Relaxed structures: amorphous La59Nb41 oxide

A learned potential made each cell by melting and quenching, and DFT then relaxed it at 0 K.

A cell of the glass, with its volume free (La20Nb14O65), relaxed in r2SCAN+rVV10:
99
Lattice="11.4719 0 0 0 11.4719 0 0 0 11.4719" pbc="T T T"
Nb 2.522 1.322 0.01
O 0.862 0.322 0.095
O 7.655 6.201 0.07
O 3.344 10.869 0.112
La 4.883 8.947 0.342
O 0.844 9.265 0.572
O 9.91 3.139 0.797
O 2.016 5.144 0.764
O 9.049 10.166 0.76
La 9.249 7.619 0.944
O 4.644 4.039 1.209
O 7.316 0.887 1.284
O 7.348 3.758 1.457
O 10.567 5.558 1.614
O 6.939 8.594 1.611
O 2.669 2.219 1.697
La 6.12 5.91 1.731
La 1.264 7.267 1.774
Nb 7.493 10.485 1.817
La 5.359 1.862 2.033
Nb 9.096 4.354 2.127
O 3.411 8.614 2.146
O 5.313 10.677 2.099
Nb 2.9 4.35 2.232
La 11.099 10.934 2.215
O 10.883 8.57 2.673
O 2.034 11.09 2.727
O 8.259 6.03 2.768
O 3.694 5.846 2.974
Nb 3.607 10.252 3.096
O 8.343 10.606 3.422
O 1.583 4.094 3.514
O 11.301 1.261 3.642
O 4.171 3.304 3.754
O 9.057 3.627 3.8
O 4.275 0.587 3.987
O 0.9 6.924 4.074
La 2.034 1.755 4.168
O 5.972 5.935 4.342
Nb 11.154 8.303 4.64
O 3.302 9.644 4.849
Nb 4.615 4.787 4.871
O 9.338 7.995 4.943
O 0.205 10.05 4.888
O 5.869 10.109 5.197
La 10.219 2.351 5.299
La 8.196 5.962 5.329
O 3.407 5.806 5.799
La 1.043 5.43 5.94
La 8.052 9.8 5.911
Nb 4.661 11.447 5.85
O 1.073 3.017 6.015
O 10.224 4.676 6.04
La 4.825 8.022 6.098
O 2.826 0.705 6.246
O 5.456 3.918 6.255
O 7.047 7.737 6.312
O 9.029 0.582 6.448
O 0.188 7.781 6.491
O 5.764 1.168 6.696
La 1.724 9.97 6.881
O 7.916 3.634 7.191
O 4.222 10.263 7.341
O 0.291 0.33 7.477
O 2.735 7.899 7.605
Nb 6.234 2.928 7.867
O 8.952 6.186 7.854
Nb 10.002 0.418 8.006
La 1.863 2.136 7.998
Nb 9.737 4.384 7.999
O 10.298 2.424 8.07
O 9.595 9.971 8.068
O 5.145 7.041 8.232
O 6.977 10.205 8.304
O 4.291 2.555 8.446
O 11.444 5.096 8.435
La 10.71 7.693 8.739
O 6.864 1.595 9.051
Nb 3.505 7.138 9.13
O 0.731 9.559 9.13
La 4.938 0.168 9.243
O 2.648 5.516 9.19
O 6.228 4.177 9.333
O 2.47 0.288 9.443
La 7.135 6.383 9.379
Nb 8.091 10.159 9.741
O 9.175 0.353 9.834
O 9.161 4.291 9.816
O 8.6 8.362 10.009
O 3.035 8.684 10.254
O 1.917 2.802 10.446
La 4.097 4.1 10.393
Nb 1.669 10.118 10.638
O 4.773 6.659 10.824
O 11.137 6.908 10.863
O 6.558 10.426 10.865
La 8.128 2.429 10.974
La 11.429 4.623 10.991
O 4.447 1.716 11.19

A cell of the glass, with its volume free (La20Nb14O65), relaxed in r2SCAN+rVV10:
99
Lattice="11.445 0 0 0 11.445 0 0 0 11.445" pbc="T T T"
O 5.362 9.832 0.084
O 2.492 2.659 0.174
O 3.749 7.522 0.425
La 10.285 5.739 0.474
O 3.092 11.047 0.68
O 11.108 1.918 0.825
O 8.799 3.7 0.778
La 0.751 10.459 0.897
O 1.369 6.119 1.161
O 8.433 1.164 1.314
O 5.655 1.383 1.381
Nb 4.093 9.553 1.417
O 11.14 8.251 1.518
O 6.382 5.017 1.557
O 8.652 6.786 1.674
La 8.763 9.038 1.69
La 3.378 1.654 2.124
Nb 9.844 2.431 2.095
O 5.673 8.177 2.135
O 2.238 8.861 2.199
O 10.298 10.705 2.41
La 4.164 6.193 2.544
Nb 6.971 1.187 2.687
O 10.372 4.124 2.717
Nb 0.798 7.488 2.939
O 1.626 0.173 3.048
O 4.443 10.541 2.978
O 4.239 3.764 3.104
La 8.088 5.229 3.164
O 7.433 10.903 3.151
O 8.077 2.669 3.356
O 1.757 2.767 3.633
O 10.775 6.466 3.603
O 10.498 1.509 3.673
O 2.07 6.148 3.692
O 5.719 1.778 4.186
O 3.934 8.006 4.286
La 6.12 9.047 4.347
Nb 9.838 10.925 4.261
O 9.102 9.226 4.392
Nb 1.011 1.334 4.52
O 5.299 5.614 4.549
La 0.579 4.584 4.645
O 0.722 8.431 4.551
La 2.602 9.891 4.622
Nb 5.242 3.643 4.675
O 7.768 6.881 4.778
O 11.439 10.98 5.205
O 8.755 0.491 5.464
O 7.109 4.245 5.49
O 2.324 0.7 5.746
La 9.996 7.431 5.687
O 0.077 2.364 5.896
La 8.981 2.825 5.921
O 4.662 10.185 5.938
O 4.096 3.334 6.045
La 3.492 6.547 6.04
O 10.204 4.971 6.163
O 5.775 7.747 6.305
Nb 6.809 6.111 6.364
O 1.575 5.419 6.633
La 4.606 0.966 6.791
O 6.931 1.547 6.973
O 7.067 10.016 7.142
O 5.35 5.418 7.372
O 8.185 6.664 7.445
Nb 8.081 0.121 7.497
La 0.17 0.546 7.623
O 9.712 10.489 7.576
O 3.438 8.212 7.663
Nb 5.029 9.138 7.698
O 10.823 7.681 7.94
O 9.491 1.74 8.017
O 1.195 9.957 7.975
La 0.128 5.187 8.291
O 4.687 10.749 8.575
O 1.614 3.115 8.819
O 4.444 1.931 8.908
La 4.057 4.103 8.851
La 8.508 8.718 8.867
O 6.1 8.27 9.014
Nb 0.414 8.801 9.153
O 7.745 0.032 9.415
O 2.523 5.712 9.773
O 0.362 0.904 10.013
O 0.198 6.852 10.206
O 10.662 9.73 10.155
La 5.506 0.546 10.401
La 9.156 1.742 10.39
O 7.005 2.64 10.436
O 11.014 3.865 10.373
Nb 1.011 2.589 10.498
O 5.414 5.026 10.534
O 8.097 5.655 10.545
O 1.8 8.803 10.563
O 8.085 8.687 11.041
Nb 2.058 6.92 11.059
La 6.147 7.445 11.189
Nb 7.02 4.346 11.293
